Relaxed crystal structures

FeCo3Al4 (Im-3m), relaxed in r2SCAN:
{"group": "Im-3m", "cell": {"a": 5.653}, "sites": [["Fe", "2a", 0, 0, 0], ["Co", "6b", 0, 0.5, 0.5], ["Al", "8c", 0.25, 0.25, 0.25]]}

MnFeAl3Si (Amm2), relaxed in r2SCAN:
{"group": "Amm2", "cell": {"a": 4.217, "b": 4.222, "c": 8.198}, "sites": [["Fe", "2a", 0, 0, 0], ["Mn", "2b", 0.5, 0, 0.5027], ["Si", "2a", 0, 0, 0.361], ["Al", "2a", 0, 0, 0.6661], ["Al", "2b", 0.5, 0, 0.8509], ["Al", "2b", 0.5, 0, 0.1652]]}

Mn2FeAl4Si2 (I4/mmm), relaxed in r2SCAN:
{"group": "I4/mmm", "cell": {"a": 2.988, "c": 24.397}, "sites": [["Fe", "2a", 0, 0, 0], ["Al", "4e", 0, 0, 0.4471], ["Al", "4e", 0, 0, 0.1195], ["Mn", "4e", 0, 0, 0.3232], ["Si", "4e", 0, 0, 0.2222]]}

WFeAl2Si2 (Pmma), relaxed in r2SCAN:
{"group": "Pmma", "cell": {"a": 4.407, "b": 4.407, "c": 8.123}, "sites": [["Fe", "2e", 0.25, 0, 0.2217], ["Si", "2e", 0.25, 0, 0.9182], ["Al", "2e", 0.25, 0, 0.5979], ["W", "2f", 0.25, 0.5, 0.7692], ["Si", "2f", 0.25, 0.5, 0.085], ["Al", "2f", 0.25, 0.5, 0.4084]]}

CrMnFeAl3Si3 (C2/m), relaxed in r2SCAN:
{"group": "C2/m", "cell": {"a": 12.765, "b": 4.249, "c": 7.995, "beta": 90}, "sites": [["Fe", "4i", 0.0849, 0, 0.2234], ["Cr", "4i", 0.4178, 0, 0.2256], ["Mn", "4i", 0.7474, 0, 0.2235], ["Si", "4i", 0.0848, 0, 0.9144], ["Si", "4i", 0.4175, 0, 0.9169], ["Si", "4i", 0.7478, 0, 0.9154], ["Al", "4i", 0.0838, 0, 0.6023], ["Al", "4i", 0.4162, 0, 0.5988], ["Al", "4i", 0.7501, 0, 0.6014]]}

Cr3MnFe4Al8Si8 (Cmm2), relaxed in r2SCAN:
{"group": "Cmm2", "cell": {"a": 8.522, "b": 8.517, "c": 7.986}, "sites": [["Mn", "2a", 0, 0, 0.7767], ["Cr", "2b", 0, 0.5, 0.7733], ["Cr", "4d", 0.2496, 0, 0.2257], ["Fe", "4e", 0, 0.2497, 0.2226], ["Fe", "4c", 0.25, 0.25, 0.7775], ["Si", "2a", 0, 0, 0.083], ["Si", "2b", 0, 0.5, 0.0831], ["Si", "4d", 0.2496, 0, 0.9165], ["Si", "4e", 0, 0.2497, 0.9136], ["Si", "4c", 0.25, 0.25, 0.0854], ["Al", "2a", 0, 0, 0.3997], ["Al", "2b", 0, 0.5, 0.4026], ["Al", "4d", 0.2486, 0, 0.5997], ["Al", "4e", 0, 0.2485, 0.6028], ["Al", "4c", 0.25, 0.25, 0.3986]]}

Cr3MnFe4Al8Si8H (P1), no spin, relaxed in r2SCAN:
{"group": "P1", "cell": {"a": 6.05, "b": 6.037, "c": 8.009, "alpha": 90.04, "beta": 89.82, "gamma": 89.99}, "sites": [["Mn", "1a", 0.0015, -0.0001, 0.7796], ["Cr", "1a", 0.502, 0.4999, 0.7744], ["Cr", "1a", 0.2486, 0.2492, 0.2248], ["Cr", "1a", 0.75, 0.751, 0.2263], ["Fe", "1a", 0.7497, 0.2498, 0.2223], ["Fe", "1a", 0.2482, 0.7514, 0.2202], ["Fe", "1a", -0.0006, 0.4998, 0.7794], ["Fe", "1a", 0.5018, 0.0001, 0.7775], ["Si", "1a", -0.0009, 0.0005, 0.0821], ["Si", "1a", 0.5006, 0.5, 0.0804], ["Si", "1a", 0.25, 0.2497, 0.9179], ["Si", "1a", 0.7507, 0.7506, 0.9181], ["Si", "1a", 0.7504, 0.2497, 0.9145], ["Si", "1a", 0.2501, 0.7502, 0.9148], ["Si", "1a", -0.0009, 0.5, 0.086], ["Si", "1a", 0.5005, 0.0003, 0.0861], ["Al", "1a", 0.004, -0.0002, 0.3955], ["Al", "1a", 0.4909, 0.5026, 0.3889], ["Al", "1a", 0.2445, 0.2472, 0.5996], ["Al", "1a", 0.7588, 0.7629, 0.5986], ["Al", "1a", 0.76, 0.2357, 0.6025], ["Al", "1a", 0.2443, 0.7536, 0.6044], ["Al", "1a", -0.0011, 0.4999, 0.3987], ["Al", "1a", 0.4982, 0.0001, 0.3992], ["H", "1a", 0.6027, 0.4956, 0.5881]]}
